Relaxed structures: I4/mmm Pt2Si(100) on C2/m AlNbO4(001)

2 cells of Pt2Si(100) on 2 of AlNbO4(001), with [010] along [010]; the film is strained by +1.7% and −4.7% in the plane and +2.3% along its normal. The learned potential PET-MAD placed the film on the substrate, for up to three pairs of terminations. DFT then relaxed up to 6 Å on each side of the interface, with the rest of the substrate held and the rest of the film rigid, and the same atoms of each slab alone.

The interface (12 Al, 12 Nb, 48 O, 24 Pt and 12 Si atoms), relaxed in r2SCAN+rVV10:
108
Lattice="3.7549 0 0 0 12.1071 0 0 0 43.2" pbc="T T F"
O 1.876 2.042 6.982
O 3.754 8.096 6.982
O 0 4.274 7.115
O 1.877 10.327 7.115
O 1.878 5.829 7.238
O 0 11.882 7.238
Al 1.878 3.841 7.363
Al 0.001 9.894 7.363
Nb 1.877 0.303 7.629
Nb 3.754 6.357 7.629
O 1.876 3.739 9.152
O 3.754 9.792 9.152
O 1.876 0.436 9.418
O 3.754 6.489 9.418
Nb 1.875 3.883 10.935
Nb 3.752 9.937 10.935
O 3.753 4.408 11.134
O 1.876 10.462 11.134
Al 1.877 0.291 11.268
Al 0 6.345 11.268
O 1.876 2.115 11.523
O 1.878 6.001 11.491
O 3.754 8.168 11.523
O 0.001 12.054 11.491
O 1.877 0.173 13.249
O 1.877 4.049 13.218
O 0 6.227 13.249
O 0 10.102 13.218
Al 1.877 5.876 13.459
Al 0 11.929 13.459
O 0 1.758 13.627
O 1.877 7.811 13.627
Nb 1.877 2.283 13.834
Nb 0 8.337 13.834
O 1.877 5.721 15.286
O 0 11.775 15.286
O 1.877 2.424 15.621
O 0 8.478 15.621
Nb 1.877 5.863 17.073
Nb 0 11.916 17.073
O 1.877 0.335 17.28
O 0 6.388 17.28
Al 1.877 2.27 17.448
Al 0 8.323 17.448
O 0 1.919 17.658
O 1.877 4.097 17.689
O 1.877 7.973 17.658
O 0 10.15 17.689
O 1.876 2.166 19.407
O 1.877 6.035 19.362
O 0 8.184 19.414
O 0 12.087 19.439
Al 3.754 1.818 19.631
Al 1.878 7.851 19.628
O 0 3.786 19.735
O 1.877 9.77 19.761
Nb 1.877 4.275 19.974
Nb 0 10.288 19.992
O 3.754 1.854 21.454
O 1.877 7.631 21.487
O 1.877 4.494 21.763
O 3.754 10.186 21.769
Nb 3.754 1.762 23.255
Nb 1.877 7.835 23.26
O 1.877 2.346 23.549
Al 1.877 4.234 23.531
O 3.754 12.079 23.454
O 1.877 9.777 23.627
Al 0 10.277 23.623
O 3.754 8.15 23.72
O 3.754 3.962 23.799
O 1.876 6.003 24.116
Si 1.876 5.965 25.953
Pt 3.753 4.354 26.058
Pt 3.753 7.533 26.169
Pt 3.752 1.356 26.284
Pt 3.753 10.591 26.261
Si 1.875 12.018 26.291
Si 3.752 3.032 28.131
Pt 1.875 4.555 28.121
Pt 1.875 7.458 28.161
Si 3.753 8.981 28.171
Pt 1.875 1.496 28.267
Pt 1.875 10.507 28.283
Pt 3.753 1.528 30.231
Pt 3.752 4.48 30.175
Si 1.875 6.001 30.185
Pt 3.753 7.527 30.192
Pt 3.752 10.497 30.244
Si 1.875 12.063 30.221
Pt 1.875 1.417 32.228
Si 3.753 2.977 32.234
Pt 1.875 4.536 32.229
Pt 1.875 7.471 32.228
Si 3.753 9.03 32.234
Pt 1.875 10.59 32.229
Pt 3.751 1.483 34.212
Pt 3.75 4.47 34.212
Pt 3.751 7.537 34.212
Pt 3.75 10.524 34.212
Si 1.874 6.003 34.346
Si 1.874 12.056 34.346
Pt 1.873 1.505 36.235
Si 3.751 2.972 36.245
Pt 1.873 4.435 36.231
Pt 1.873 7.559 36.235
Si 3.751 9.025 36.245
Pt 1.873 10.488 36.231

The slab of C2/m AlNbO4(001) alone (12 Al, 12 Nb and 48 O atoms), relaxed in r2SCAN+rVV10:
72
Lattice="3.7549 0 0 0 12.1071 0 0 0 30.24" pbc="T T F"
O 1.876 2.042 6.649
O 3.754 8.096 6.649
O 0 4.274 6.782
O 1.877 10.327 6.782
O 1.878 5.829 6.905
O 0 11.882 6.905
Al 1.878 3.841 7.03
Al 0.001 9.894 7.03
Nb 1.877 0.303 7.296
Nb 3.754 6.357 7.296
O 1.876 3.739 8.819
O 3.754 9.792 8.819
O 1.876 0.436 9.085
O 3.754 6.489 9.085
Nb 1.875 3.883 10.602
Nb 3.752 9.937 10.602
O 3.753 4.408 10.801
O 1.876 10.462 10.801
Al 1.877 0.291 10.935
Al 0 6.345 10.935
O 1.876 2.115 11.19
O 1.878 6.001 11.158
O 3.754 8.168 11.19
O 0.001 12.054 11.158
O 1.877 0.173 12.916
O 1.877 4.049 12.885
O 0 6.227 12.916
O 0 10.102 12.885
Al 1.877 5.876 13.126
Al 0 11.929 13.126
O 0 1.758 13.295
O 1.877 7.811 13.295
Nb 1.877 2.283 13.501
Nb 0 8.337 13.501
O 1.877 5.721 14.953
O 0 11.775 14.953
O 1.877 2.424 15.289
O 0 8.478 15.289
Nb 1.877 5.863 16.74
Nb 0 11.916 16.74
O 1.877 0.335 16.947
O 0 6.388 16.947
Al 1.877 2.27 17.115
Al 0 8.323 17.115
O 0 1.919 17.325
O 1.877 7.973 17.325
O 1.877 4.097 17.357
O 0 10.15 17.357
O 1.877 6.035 19.043
O 0 12.088 19.043
O 1.877 2.149 19.085
O 0 8.202 19.085
Al 0 1.802 19.312
Al 1.878 7.856 19.312
O 0 3.737 19.44
O 1.878 9.79 19.44
Nb 1.878 4.262 19.639
Nb 0 10.316 19.639
O 0 1.665 21.157
O 1.878 7.718 21.157
O 1.878 4.402 21.42
O 0 10.455 21.42
Nb 0.001 1.796 22.947
Nb 1.879 7.849 22.947
Al 1.879 4.306 23.217
Al 0.001 10.359 23.217
O 1.878 2.325 23.335
O 0.001 8.379 23.335
O 0.001 3.878 23.462
O 1.878 9.932 23.462
O 0.001 0.055 23.591
O 1.878 6.109 23.591

The strained slab of I4/mmm Pt2Si(100) alone (24 Pt and 12 Si atoms), relaxed in r2SCAN+rVV10:
36
Lattice="3.7549 0 0 0 12.1071 0 0 0 23.04" pbc="T T F"
Pt 3.752 1.373 6.522
Pt 3.752 4.518 6.521
Si 1.875 5.965 6.476
Pt 3.752 7.407 6.526
Pt 3.752 10.592 6.525
Si 1.875 12.033 6.476
Si 3.752 2.947 8.406
Si 3.752 9.001 8.396
Pt 1.875 1.418 8.523
Pt 1.875 4.475 8.524
Pt 1.875 7.471 8.522
Pt 1.875 10.53 8.522
Pt 3.752 1.475 10.507
Pt 3.752 4.421 10.508
Si 1.874 5.976 10.523
Pt 3.752 7.531 10.506
Pt 3.752 10.472 10.506
Si 1.874 12.027 10.523
Pt 1.875 1.389 12.523
Si 3.752 2.948 12.528
Pt 1.874 4.508 12.523
Pt 1.875 7.442 12.523
Si 3.752 9.002 12.528
Pt 1.874 10.561 12.523
Pt 3.75 1.454 14.507
Pt 3.749 4.441 14.506
Pt 3.75 7.508 14.507
Pt 3.749 10.495 14.506
Si 1.873 5.974 14.641
Si 1.873 12.028 14.641
Pt 1.872 1.477 16.53
Si 3.749 2.943 16.539
Pt 1.871 4.406 16.526
Pt 1.872 7.53 16.53
Si 3.749 8.997 16.539
Pt 1.871 10.46 16.526
